Relaxed structures from a DFT study of interstitial H at the Σ11 (113)[1-10] symmetric tilt grain boundary in fluorite CoSi2

They can include metastable forms and reference structures, such as a clean host or a free molecule. Learned potentials proposed many of the starting structures, and made any amorphous part.

A slab (Co60HSi120, net moment 0.1 μB), relaxed in r2SCAN with the first 26 atoms held:
181
Lattice="9.3966 6.233 0 -5.638 6.233 0 0 0 36.9" pbc="T T F"
Si 1.898 6.158 16.86
Si 3.777 12.391 16.86
Si -1.894 6.297 16.988
Si 5.623 6.297 16.988
Co -0.006 2.196 17.152
Co 1.874 8.429 17.152
Si -3.769 4.502 17.34
Si 3.748 4.502 17.34
Si -0.004 4.662 17.339
Si 1.875 10.895 17.339
Co -3.834 6.801 18.39
Co 3.683 6.801 18.39
Co 0.057 6.857 18.439
Co 7.574 6.857 18.439
Si -1.757 2.994 18.504
Si 1.75 2.966 18.503
Si 0.123 9.226 18.504
Si 3.63 9.199 18.503
Si -3.775 4.689 19.567
Si 3.742 4.689 19.567
Si 0.009 4.753 19.599
Si 1.889 10.986 19.599
Si -1.894 6.41 19.857
Si 5.624 6.41 19.857
Si 0.006 0.122 19.954
Si 1.886 6.355 19.954
Si -0.045 3.308 6.502
Si 1.834 9.541 6.502
Co 0.043 5.592 6.836
Co 7.56 5.592 6.836
Si 0.108 7.9 7.226
Si 7.625 7.9 7.226
Si 1.734 1.738 7.258
Si 3.613 7.972 7.258
Si -1.783 6.137 7.972
Si 5.734 6.137 7.972
Si -5.604 6.227 7.971
Si 1.913 6.227 7.971
Co -1.922 8.365 8.243
Co 5.595 8.365 8.243
Co -0.018 2.236 8.614
Co 1.861 8.469 8.614
Si -3.781 4.382 8.699
Si 3.736 4.382 8.698
Si 0.026 4.477 8.771
Si 1.905 10.71 8.771
Si -1.975 2.722 9.588
Si 1.93 2.734 9.623
Si -0.096 8.956 9.588
Si 3.809 8.967 9.623
Co -1.923 5.003 9.905
Co 1.917 5.003 9.946
Co 5.594 5.003 9.905
Co 3.797 11.236 9.946
Si -1.897 7.275 10.334
Si 5.621 7.275 10.334
Si -0.006 0.995 10.457
Si 1.873 7.229 10.456
Si -0.017 5.571 11.12
Si 7.501 5.571 11.12
Si -3.75 5.572 11.176
Si 3.767 5.572 11.176
Co 1.9 1.593 11.616
Co -0.039 7.819 11.598
Co 3.779 7.826 11.616
Co 7.478 7.818 11.599
Si -1.896 3.873 11.955
Si 1.89 3.88 11.966
Si 5.621 3.873 11.955
Si 3.769 10.113 11.966
Si -0.014 2.16 12.794
Si -1.883 8.397 12.834
Si 1.866 8.393 12.794
Si 5.634 8.397 12.834
Co -0.008 4.466 13.11
Co 1.871 10.7 13.11
Co -3.758 4.452 13.177
Co 3.759 4.452 13.177
Si -3.767 6.714 13.621
Si 0 6.715 13.613
Si 3.75 6.714 13.621
Si 7.517 6.715 13.613
Si -1.875 5.024 14.346
Si 1.865 5.026 14.338
Si 5.642 5.024 14.346
Si 3.744 11.259 14.338
Co -0.007 1.048 14.874
Co -1.88 7.261 14.885
Co 1.872 7.281 14.874
Co 5.637 7.261 14.885
Si 3.762 3.315 15.136
Si -0.011 3.357 15.059
Si 5.642 9.548 15.136
Si 1.869 9.59 15.059
Si 1.945 1.595 16.057
Si 3.825 7.828 16.057
Si -0.081 7.85 16.075
Si 7.436 7.85 16.075
Co -1.856 3.929 16.399
Co 1.845 3.88 16.38
Co 5.661 3.929 16.399
Co 3.724 10.113 16.38
Co 1.869 4.016 20.518
Co -1.876 4.079 20.499
Co 5.641 4.079 20.498
Co 3.749 10.248 20.517
Si 1.877 1.738 20.759
Si -0.006 8.001 20.759
Si 3.758 7.971 20.759
Si 7.51 8 20.758
Si -0.013 3.455 21.747
Si 3.765 3.461 21.746
Si 1.866 9.686 21.746
Si 5.644 9.692 21.745
Co -0.005 1.18 21.949
Co -1.882 7.415 21.931
Co 1.877 7.412 21.95
Co 5.635 7.414 21.929
Si -1.889 5.171 22.521
Si 1.876 5.163 22.512
Si 5.628 5.17 22.522
Si 3.755 11.396 22.509
Si -3.759 6.849 23.202
Si 3.761 6.849 23.204
Si -0.006 6.863 23.22
Si 7.51 6.862 23.222
Co -3.765 4.594 23.724
Co -0.003 4.605 23.705
Co 3.753 4.594 23.729
Co 1.877 10.835 23.703
Si -0.012 2.304 24.013
Si -1.892 8.523 24.029
Si 1.872 8.535 24.014
Si 5.625 8.521 24.029
Si -1.874 4.03 24.894
Si 1.867 4.011 24.889
Si 5.645 4.03 24.896
Si 3.746 10.241 24.886
Co 1.84 1.707 25.223
Co 3.725 7.936 25.227
Co 0.013 7.977 25.236
Co 7.527 7.978 25.237
Si -3.773 5.709 25.707
Si 0.032 5.727 25.68
Si 3.749 5.704 25.718
Si 7.546 5.729 25.673
Si -1.887 7.414 26.408
Si 5.633 7.406 26.422
Si -0.03 1.164 26.504
Si 1.854 7.394 26.505
Co -1.817 5.182 26.915
Co 5.706 5.179 26.915
Co 3.714 11.356 26.945
Co 1.842 5.12 26.955
Si 1.795 2.818 27.18
Si -1.875 2.874 27.238
Si 0.001 9.108 27.234
Si 3.679 9.056 27.18
Si -3.697 4.589 27.972
Si 3.838 4.62 28.021
Si -0.063 4.539 28.163
Si 1.819 10.771 28.166
Co -1.954 8.607 28.332
Co 5.573 8.607 28.332
Co -0.054 2.285 28.574
Co 1.837 8.525 28.571
Si 0.045 0.059 28.939
Si 1.892 6.284 28.945
Si -1.841 6.368 28.891
Si 5.665 6.326 28.953
Co 1.915 3.952 29.245
Co 3.807 10.206 29.249
Si 1.892 1.652 29.634
Si 3.78 7.91 29.624
Si -0.124 8.041 29.572
Si 7.381 8.022 29.585
Co -3.67 5.614 29.95
Co 3.763 5.681 29.976
Si 3.936 3.498 30.412
H -2.481 4.781 30.529
Si 5.761 9.641 30.481
